Relaxed structures from a DFT study of Mn on Ga's site at the threading screw (c-type) dislocation in GaN (P63mc)

They can include metastable forms and reference structures, such as a clean host or a free molecule. Learned potentials proposed many of the starting structures, and made any amorphous part.

The defect in the dipole's cell (Ga335MnN336, net moment 4 μB), relaxed in r2SCAN:
672
Lattice="17.5781 -19.2567 2.5678 20.6375 19.2567 -2.5087 0 0 10.3674" pbc="T T T"
N 15.378 13.303 -1.401
N 16.966 10.536 -1.343
N 23.313 10.561 -1.302
N 24.895 13.326 -1.292
N 20.138 10.553 -1.245
N 18.544 13.316 -1.196
N 21.72 13.324 -1.164
N 20.112 16.086 -0.955
N 23.291 16.092 -0.994
Ga 13.75 8.7 -0.92
Ga 26.524 8.722 -0.881
Ga 15.345 11.455 -0.807
Ga 15.344 5.95 -0.659
Ga 24.923 5.985 -0.667
Ga 16.941 8.704 -0.686
Ga 23.329 8.726 -0.664
Ga 24.926 11.473 -0.731
Ga 20.134 8.718 -0.598
Ga 18.534 11.462 -0.623
Ga 21.73 11.47 -0.599
Ga 16.931 14.214 -0.583
Ga 18.54 5.964 -0.508
Ga 21.732 5.978 -0.507
Ga 20.125 14.214 -0.466
Ga 23.32 14.221 -0.512
N 4.251 3.24 -0.254
Ga 16.952 3.213 -0.326
Ga 20.143 3.225 -0.273
Ga 23.326 3.243 -0.336
Ga 18.512 16.96 -0.253
Ga 21.701 16.964 -0.231
Ga 12.196 0.46 0.02
Ga 15.383 0.466 -0.007
Ga 18.566 0.47 0.007
Ga 21.736 0.483 0.019
Ga 24.878 0.515 0
N 32.852 3.228 0.008
N 7.496 3.229 0.056
N 9.262 0.387 0.233
Ga 2.636 2.287 0.227
Ga 5.829 2.285 0.35
Ga 23.382 -2.264 0.386
Ga 34.469 2.265 0.374
N 28.248 -3.169 0.482
Ga 13.824 -2.285 0.482
N 9.053 5.95 0.499
N 31.228 5.954 0.489
Ga 26.562 -2.238 0.617
Mn 31.236 2.247 0.71
N 29.574 3.171 0.734
N 10.62 8.704 0.692
N 29.657 8.725 0.744
Ga 24.979 -5.018 0.783
N 8.947 -3.148 0.776
N 10.739 3.213 0.806
Ga 32.885 5.013 0.845
N 7.429 -5.929 0.92
Ga 12.243 -5.025 0.909
Ga 10.633 -2.246 0.937
Ga 9.051 2.384 0.87
Ga 7.394 5.031 0.87
N 28.064 5.956 0.943
N 12.222 5.944 0.97
N 13.792 8.698 1.035
Ga 10.65 -7.773 1.144
Ga 26.568 -7.783 1.078
N 31.374 -3.161 1.13
Ga 8.986 7.779 1.147
N 26.487 8.727 1.075
N 15.391 11.443 1.147
Ga 28.151 -5 1.183
N 24.9 11.494 1.224
N 5.812 -3.167 1.314
Ga 29.709 5.022 1.342
N 15.371 5.921 1.298
N 24.903 5.954 1.289
N 16.964 8.688 1.268
N 23.314 8.72 1.291
N 18.552 11.466 1.33
Ga 29.739 -7.789 1.44
Ga 9.062 -4.987 1.363
N 13.799 3.137 1.437
N 26.483 3.174 1.356
Ga 10.583 5.023 1.388
N 18.551 5.934 1.447
N 21.729 5.948 1.447
N 20.138 8.707 1.356
N 21.725 11.48 1.355
N 16.974 14.23 1.371
N 23.309 14.251 1.442
Ga 7.478 -7.774 1.501
N 34.513 -3.164 1.504
Ga 29.732 -2.201 1.526
Ga 12.163 7.787 1.533
N 20.137 14.237 1.487
N 16.971 3.166 1.632
N 23.327 3.184 1.621
Ga 28.115 7.798 1.554
Ga 13.756 10.537 1.641
Ga 31.326 -5.031 1.671
N 7.161 -0.374 1.661
N 28.234 0.357 1.723
N 20.151 3.179 1.682
Ga 26.523 10.563 1.719
N 18.547 16.997 1.7
N 21.713 17.001 1.723
Ga 5.876 -5.033 1.784
N 1.02 -0.409 1.847
N 4.162 -0.392 1.802
N 32.862 -0.359 1.843
Ga 26.526 5.054 1.832
Ga 15.346 7.783 1.837
Ga 15.368 13.259 1.83
Ga 7.395 -2.255 1.887
N 36.06 -0.407 1.909
N 15.412 0.394 1.949
Ga 28.095 2.283 1.88
Ga 13.751 5.027 1.867
Ga 24.93 7.81 1.855
Ga 16.95 10.528 1.887
Ga 23.333 10.559 1.927
Ga 24.928 13.317 1.935
N 12.249 0.289 1.975
N 18.587 0.418 1.963
N 21.772 0.425 1.977
N 24.973 0.415 1.965
Ga 18.543 7.791 1.996
Ga 21.737 7.806 2.003
Ga 20.138 10.548 1.985
Ga 18.54 13.29 2.033
Ga 32.895 -2.283 2.129
N 29.527 -0.277 2.053
Ga 12.229 2.218 2.053
Ga 16.948 5.042 2.097
Ga 23.335 5.06 2.091
Ga 21.732 13.302 2.065
N 18.617 -16.023 2.246
Ga 4.247 -2.281 2.184
N 2.62 2.35 2.183
Ga 20.143 5.052 2.165
Ga 23.321 16.056 2.232
N 15.413 -16.03 2.299
N 17.015 -2.337 2.279
N 20.208 -2.326 2.264
N 23.411 -2.323 2.345
Ga 8.804 0.342 2.307
Ga 15.379 2.287 2.317
Ga 24.93 2.314 2.295
N 34.44 2.349 2.34
N 5.806 2.378 2.299
Ga 20.125 16.043 2.272
N 13.836 -2.363 2.434
Ga 18.561 2.3 2.399
Ga 21.747 2.309 2.401
N 17.005 -13.289 2.5
N 20.214 -13.285 2.507
N 18.613 -5.071 2.485
N 21.812 -5.063 2.534
N 18.61 -10.549 2.604
N 17.012 -7.812 2.63
N 20.213 -7.807 2.616
N 15.418 -5.081 2.585
N 26.644 -2.343 2.596
Ga 2.599 0.461 2.584
Ga 5.716 0.473 2.581
Ga 31.337 0.557 2.633
N 31.185 2.478 2.641
N 13.799 -13.281 2.654
N 23.427 -13.29 2.688
N 15.406 -10.55 2.684
N 21.817 -10.546 2.682
N 25.01 -5.051 2.739
Ga 17.004 -0.454 2.701
Ga 20.18 -0.446 2.706
Ga 23.367 -0.433 2.736
Ga 34.474 0.447 2.671
Ga 37.651 0.452 2.659
Ga 17.023 -16.976 2.795
N 13.811 -7.818 2.796
N 23.414 -7.801 2.754
Ga 13.844 -0.46 2.752
Ga 26.569 -0.434 2.76
N 8.965 2.269 2.826
N 7.423 5.059 2.823
N 32.849 5.091 2.806
N 25.017 -10.551 2.914
N 12.199 -10.542 2.914
N 12.231 -5.093 2.861
N 10.678 -2.424 2.897
N 26.603 -7.798 3.034
Ga 18.615 -3.202 2.979
Ga 21.802 -3.19 3.016
Ga 4.203 3.211 2.972
Ga 15.42 -14.229 3.12
Ga 18.61 -14.222 3.056
Ga 21.795 -14.221 3.143
N 10.609 -7.774 3.101
N 28.202 -5.062 3.141
Ga 15.443 -3.211 3.067
Ga 10.715 -0.537 3.106
N 9.033 7.767 3.105
Ga 17.018 -11.472 3.235
Ga 20.203 -11.466 3.237
Ga 17.028 -5.961 3.204
Ga 20.209 -5.952 3.182
Ga 25 -3.169 3.19
Ga 32.879 3.219 3.218
Ga 15.432 -8.72 3.342
Ga 18.615 -8.713 3.255
Ga 21.798 -8.708 3.321
Ga 23.391 -5.943 3.31
N 9.01 -4.994 3.324
Ga 7.378 3.178 3.268
N 29.627 5.048 3.298
Ga 13.832 -11.468 3.389
Ga 23.385 -11.468 3.4
N 29.786 -7.798 3.397
Ga 13.853 -5.976 3.384
Ga 12.301 -3.242 3.364
N 10.628 4.97 3.35
Ga 24.976 -8.712 3.535
N 7.434 -7.758 3.458
N 29.929 -2.474 3.472
N 12.205 7.752 3.492
N 28.067 7.797 3.512
Ga 12.239 -8.708 3.572
Ga 26.558 -5.951 3.603
N 31.416 -5.084 3.62
N 13.791 10.529 3.597
Ga 10.653 -11.475 3.689
Ga 10.655 -5.936 3.728
N 5.845 -4.983 3.742
Ga 28.193 -3.233 3.704
Ga 8.98 5.925 3.724
Ga 31.292 5.949 3.715
N 26.487 10.563 3.675
N 7.428 -2.174 3.846
N 27.947 2.253 3.824
N 13.796 4.985 3.824
N 26.462 5.043 3.788
N 15.377 7.764 3.792
N 24.896 7.802 3.809
N 16.966 10.535 3.841
N 15.379 13.301 3.783
Ga 9.064 -8.699 3.906
Ga 28.151 -8.713 3.865
Ga 29.601 3.235 3.915
N 18.553 7.78 3.949
Ga 10.573 8.699 3.92
N 20.138 10.552 3.939
N 23.313 10.562 3.882
N 24.895 13.327 3.891
Ga 29.75 -5.967 4.026
Ga 9.078 -3.167 3.98
N 12.242 2.176 3.998
Ga 10.565 3.137 3.998
N 23.304 5.039 4.044
N 21.725 7.795 3.956
Ga 29.703 8.719 3.97
N 18.545 13.313 3.987
N 21.721 13.323 4.02
Ga 7.478 -5.933 4.147
N 32.984 -2.255 4.078
N 4.254 -2.234 4.14
Ga 29.728 -0.689 4.117
N 16.966 5.012 4.052
N 20.139 5.027 4.119
N 24.868 2.282 4.246
Ga 12.154 5.931 4.197
Ga 28.103 5.98 4.181
N 20.115 16.084 4.228
N 23.291 16.092 4.189
N 15.382 2.246 4.271
Ga 13.75 8.699 4.263
Ga 26.52 8.729 4.303
Ga 31.392 -3.302 4.382
N 18.557 2.265 4.353
N 21.724 2.275 4.355
Ga 15.346 11.454 4.377
Ga 5.895 -3.178 4.538
N 2.644 0.5 4.537
N 5.848 0.534 4.514
Ga 15.343 5.95 4.524
Ga 24.919 5.988 4.517
Ga 16.94 8.704 4.498
Ga 23.328 8.728 4.52
Ga 24.925 11.476 4.453
N 31.316 0.456 4.591
N 34.498 0.487 4.623
N 37.673 0.491 4.613
Ga 26.494 3.255 4.59
Ga 20.134 8.718 4.586
Ga 18.535 11.461 4.561
Ga 21.73 11.47 4.585
Ga 16.933 14.21 4.6
Ga 34.519 -3.223 4.729
N 13.776 -0.51 4.709
N 16.976 -0.491 4.656
N 20.157 -0.483 4.66
N 23.312 -0.479 4.688
N 26.398 -0.483 4.717
Ga 13.742 3.199 4.66
Ga 18.539 5.964 4.676
Ga 21.73 5.979 4.677
Ga 20.125 14.213 4.717
Ga 23.32 14.221 4.672
N 17.006 -16.917 4.753
Ga 23.318 3.244 4.85
N 18.6 -3.227 4.934
Ga 7.505 -0.405 4.9
Ga 28.003 0.509 4.936
N 4.25 3.24 4.929
Ga 16.951 3.213 4.858
Ga 20.14 3.225 4.911
Ga 18.514 16.957 4.931
N 18.606 -14.175 5.01
N 15.393 -3.233 5.024
N 21.804 -3.223 4.973
Ga 4.257 -0.45 5.036
Ga 32.89 -0.49 5.046
Ga 21.702 16.964 4.953
N 15.406 -14.18 5.077
N 21.803 -14.167 5.097
N 20.213 -5.964 5.136
Ga 1.055 -0.462 5.076
Ga 36.084 -0.474 5.135
N 10.464 -0.407 5.086
N 17.007 -11.442 5.189
N 20.21 -11.438 5.191
N 18.611 -8.704 5.209
N 17.006 -5.967 5.158
N 25.015 -3.218 5.151
Ga 12.196 0.461 5.203
Ga 15.383 0.466 5.176
Ga 18.566 0.47 5.191
Ga 21.735 0.482 5.203
Ga 24.876 0.513 5.185
N 7.495 3.229 5.239
N 32.81 3.213 5.176
N 13.806 -11.44 5.344
N 15.406 -8.704 5.296
N 21.816 -8.704 5.275
N 13.796 -5.964 5.341
N 23.42 -5.964 5.267
N 12.167 -3.207 5.328
N 23.412 -11.449 5.354
N 9.263 0.387 5.417
Ga 2.633 2.287 5.411
Ga 15.418 -16.059 5.526
Ga 18.602 -16.051 5.474
N 12.199 -8.703 5.529
N 25.017 -8.718 5.492
Ga 17.007 -2.285 5.508
Ga 20.194 -2.279 5.491
Ga 5.828 2.285 5.534
N 10.608 -11.463 5.646
N 26.619 -5.958 5.562
Ga 23.38 -2.265 5.57
Ga 34.462 2.261 5.556
Ga 17.013 -13.303 5.728
Ga 20.195 -13.296 5.736
N 10.59 -5.937 5.687
Ga 18.611 -5.035 5.715
N 28.244 -3.175 5.662
Ga 13.824 -2.284 5.665
N 9.052 5.949 5.683
N 31.229 5.96 5.673
Ga 18.609 -10.545 5.834
N 28.199 -8.727 5.823
Ga 20.205 -7.788 5.846
Ga 15.426 -5.039 5.815
Ga 21.798 -5.03 5.763
Ga 26.559 -2.242 5.802
Ga 31.259 2.251 5.831
Ga 13.836 -13.298 5.88
Ga 23.378 -13.303 5.914
Ga 15.426 -10.546 5.914
Ga 21.794 -10.543 5.911
N 9.02 -8.701 5.862
Ga 17.02 -7.791 5.86
N 29.579 3.207 5.853
N 10.62 8.703 5.876
N 29.657 8.726 5.927
Ga 13.833 -7.792 6.026
Ga 23.391 -7.787 5.983
N 29.792 -5.953 5.983
Ga 24.979 -5.019 5.967
N 8.947 -3.148 5.959
N 10.739 3.213 5.989
Ga 32.874 5.016 6.04
Ga 24.979 -10.554 6.141
Ga 12.24 -10.545 6.141
N 7.429 -5.927 6.104
Ga 12.243 -5.024 6.092
Ga 10.633 -2.245 6.121
Ga 9.05 2.384 6.054
Ga 7.394 5.031 6.053
N 28.071 5.959 6.136
N 12.221 5.944 6.153
N 13.792 8.697 6.219
Ga 10.65 -7.771 6.328
Ga 26.567 -7.784 6.261
N 31.379 -3.166 6.312
Ga 8.986 7.778 6.33
N 26.488 8.727 6.259
N 15.391 11.44 6.331
Ga 28.149 -5.004 6.366
N 24.9 11.494 6.409
Ga 9.062 -4.986 6.547
N 5.813 -3.166 6.497
N 26.497 3.171 6.545
Ga 29.717 5.014 6.526
N 15.371 5.92 6.481
N 24.904 5.953 6.472
N 16.964 8.687 6.452
N 20.138 8.706 6.54
N 23.315 8.72 6.475
N 18.553 11.464 6.514
N 21.726 11.479 6.539
Ga 29.739 -7.79 6.624
N 13.799 3.136 6.621
Ga 10.582 5.023 6.572
N 18.551 5.933 6.631
N 21.73 5.947 6.631
N 16.977 14.224 6.554
N 23.309 14.251 6.626
Ga 7.478 -7.772 6.685
N 34.519 -3.171 6.685
Ga 29.726 -2.214 6.702
Ga 12.163 7.786 6.717
Ga 28.117 7.8 6.741
N 20.138 14.236 6.671
N 7.162 -0.373 6.845
N 16.971 3.165 6.816
N 23.331 3.183 6.806
Ga 13.756 10.536 6.825
Ga 31.327 -5.033 6.857
N 28.239 0.365 6.905
N 20.152 3.179 6.867
Ga 26.523 10.563 6.903
N 18.547 16.994 6.885
N 21.713 17.001 6.907
Ga 5.875 -5.032 6.968
N 1.022 -0.41 7.031
N 4.163 -0.392 6.986
N 32.88 -0.379 7.009
Ga 26.529 5.054 7.015
Ga 15.346 7.782 7.02
Ga 24.93 7.809 7.039
Ga 15.369 13.257 7.014
Ga 7.396 -2.255 7.071
N 36.066 -0.412 7.093
N 15.412 0.394 7.133
N 18.587 0.418 7.147
N 24.974 0.414 7.147
Ga 28.133 2.3 7.054
Ga 13.751 5.027 7.05
Ga 16.95 10.527 7.071
Ga 23.333 10.559 7.111
Ga 24.928 13.317 7.119
N 29.529 -0.287 7.216
N 12.249 0.288 7.159
N 21.773 0.425 7.16
Ga 12.229 2.218 7.237
Ga 18.544 7.791 7.18
Ga 21.737 7.805 7.187
Ga 20.139 10.547 7.169
Ga 18.542 13.288 7.217
Ga 21.732 13.302 7.249
Ga 32.902 -2.293 7.312
Ga 16.949 5.041 7.281
Ga 20.144 5.051 7.349
Ga 23.336 5.06 7.275
N 18.612 -16.023 7.429
Ga 4.248 -2.281 7.368
N 20.207 -2.326 7.447
N 2.621 2.35 7.367
Ga 23.321 16.056 7.416
N 15.4 -16.028 7.483
N 17.015 -2.337 7.463
N 23.411 -2.322 7.529
Ga 8.804 0.342 7.49
Ga 15.379 2.287 7.501
Ga 24.937 2.313 7.477
N 34.451 2.342 7.514
N 5.806 2.379 7.483
Ga 20.125 16.042 7.456
N 13.836 -2.363 7.617
Ga 18.562 2.3 7.583
Ga 21.749 2.309 7.585
N 17.002 -13.29 7.683
N 20.213 -13.285 7.691
N 18.613 -5.071 7.669
N 21.811 -5.063 7.718
N 13.79 -13.293 7.838
N 18.609 -10.549 7.788
N 17.011 -7.814 7.814
N 20.213 -7.807 7.799
N 15.418 -5.082 7.768
N 26.643 -2.342 7.78
Ga 2.6 0.461 7.768
Ga 5.716 0.473 7.765
Ga 31.369 0.52 7.843
Ga 37.654 0.451 7.842
N 31.256 2.411 7.82
N 23.426 -13.29 7.872
N 15.403 -10.554 7.868
N 21.816 -10.546 7.865
N 23.414 -7.801 7.938
N 25.008 -5.052 7.922
Ga 13.844 -0.46 7.936
Ga 17.004 -0.454 7.885
Ga 20.181 -0.446 7.889
Ga 23.369 -0.433 7.92
Ga 26.575 -0.431 7.944
Ga 34.479 0.44 7.853
Ga 17.017 -16.975 7.979
N 13.812 -7.818 7.98
N 12.231 -5.093 8.045
N 8.965 2.269 8.009
N 7.423 5.059 8.007
N 32.852 5.075 7.993
N 25.016 -10.552 8.097
N 12.199 -10.541 8.098
N 10.678 -2.424 8.081
Ga 18.608 -14.222 8.24
N 26.601 -7.802 8.217
Ga 18.615 -3.202 8.163
Ga 21.801 -3.19 8.2
Ga 4.204 3.212 8.156
Ga 15.419 -14.229 8.307
Ga 21.794 -14.221 8.327
N 10.609 -7.774 8.285
N 28.196 -5.071 8.324
Ga 15.443 -3.211 8.251
Ga 10.715 -0.537 8.29
N 9.033 7.767 8.288
Ga 17.017 -11.473 8.419
Ga 20.203 -11.467 8.421
Ga 18.614 -8.714 8.439
Ga 17.027 -5.962 8.388
Ga 20.208 -5.952 8.366
Ga 24.999 -3.169 8.374
Ga 32.893 3.193 8.425
Ga 15.431 -8.722 8.526
Ga 21.797 -8.708 8.505
Ga 23.39 -5.943 8.494
N 9.01 -4.994 8.508
Ga 12.301 -3.242 8.548
Ga 7.378 3.178 8.452
N 10.628 4.971 8.534
N 29.644 5 8.493
Ga 13.829 -11.472 8.573
Ga 23.385 -11.469 8.583
N 7.434 -7.758 8.642
N 29.785 -7.8 8.581
Ga 13.853 -5.976 8.568
N 29.917 -2.508 8.636
Ga 24.974 -8.713 8.719
N 12.205 7.753 8.675
N 28.073 7.784 8.697
Ga 12.239 -8.708 8.757
Ga 26.554 -5.956 8.788
N 31.416 -5.091 8.806
N 13.791 10.529 8.781
Ga 10.652 -11.472 8.874
Ga 10.655 -5.936 8.911
N 5.845 -4.983 8.926
Ga 28.185 -3.243 8.888
Ga 8.98 5.925 8.907
Ga 31.295 5.936 8.897
N 26.489 10.559 8.859
Ga 28.15 -8.715 9.049
N 7.428 -2.174 9.03
N 27.996 2.264 9.017
N 13.796 4.986 9.008
N 26.465 5.038 8.968
N 15.377 7.764 8.976
N 24.897 7.8 8.993
Ga 9.064 -8.698 9.09
Ga 29.703 3.163 9.09
N 18.553 7.78 9.133
N 21.725 7.795 9.14
Ga 10.573 8.7 9.103
Ga 29.748 -5.97 9.209
Ga 9.079 -3.167 9.164
N 12.242 2.176 9.182
Ga 10.566 3.137 9.182
N 16.967 5.012 9.236
N 23.307 5.039 9.228
Ga 29.705 8.714 9.155
Ga 7.478 -5.933 9.331
N 32.988 -2.275 9.259
N 4.254 -2.234 9.324
Ga 29.723 -0.725 9.276
N 20.14 5.027 9.302
N 24.881 2.283 9.427
Ga 12.154 5.932 9.38
Ga 28.115 5.958 9.355
N 15.383 2.246 9.455
N 18.559 2.265 9.537
N 21.729 2.276 9.539
Ga 31.388 -3.304 9.561
Ga 5.895 -3.178 9.722
N 2.644 0.5 9.721
N 5.848 0.534 9.698
N 16.977 -0.491 9.839
N 20.158 -0.482 9.843
N 31.283 0.352 9.756
N 34.489 0.482 9.808
N 37.672 0.49 9.797
Ga 13.742 3.199 9.844
Ga 26.515 3.251 9.765
N 17.009 -16.918 9.935
Ga 34.521 -3.229 9.913
N 13.776 -0.51 9.893
N 23.314 -0.478 9.872
N 26.399 -0.478 9.902
N 18.6 -3.227 10.118
Ga 7.505 -0.405 10.083
Ga 28.021 0.494 10.113
N 18.606 -14.175 10.194
N 15.393 -3.233 10.207
N 21.805 -3.222 10.157
Ga 4.257 -0.451 10.219
Ga 32.876 -0.501 10.229
N 15.407 -14.182 10.262
N 21.803 -14.167 10.281
N 17.006 -5.968 10.342
N 20.213 -5.964 10.32
N 25.017 -3.217 10.334
Ga 1.055 -0.463 10.259
Ga 36.079 -0.474 10.316
N 10.464 -0.407 10.27
N 17.007 -11.443 10.373
N 20.21 -11.438 10.374
N 18.611 -8.704 10.393
N 13.806 -11.443 10.527
N 23.412 -11.449 10.538
N 15.405 -8.706 10.48
N 21.816 -8.704 10.459
N 13.796 -5.965 10.525
N 23.42 -5.963 10.451
N 12.166 -3.208 10.511
Ga 15.421 -16.063 10.71
Ga 18.604 -16.051 10.657
N 12.199 -8.706 10.713
N 25.017 -8.717 10.676
N 26.62 -5.957 10.747
Ga 17.007 -2.285 10.692
Ga 20.194 -2.279 10.675
N 10.608 -11.472 10.831
Ga 17.014 -13.304 10.913
Ga 20.196 -13.296 10.92
N 10.59 -5.938 10.871
Ga 18.611 -5.035 10.899
Ga 21.798 -5.029 10.947
Ga 18.609 -10.545 11.018
N 9.02 -8.705 11.046
N 28.199 -8.727 11.007
Ga 17.019 -7.792 11.044
Ga 20.205 -7.788 11.029
Ga 15.426 -5.04 10.998
Ga 13.836 -13.303 11.065
Ga 23.378 -13.302 11.098
Ga 15.425 -10.548 11.097
Ga 21.794 -10.543 11.094
Ga 13.833 -7.793 11.21
Ga 23.391 -7.786 11.166
N 29.791 -5.953 11.167
Ga 24.98 -10.554 11.325
Ga 12.239 -10.549 11.325
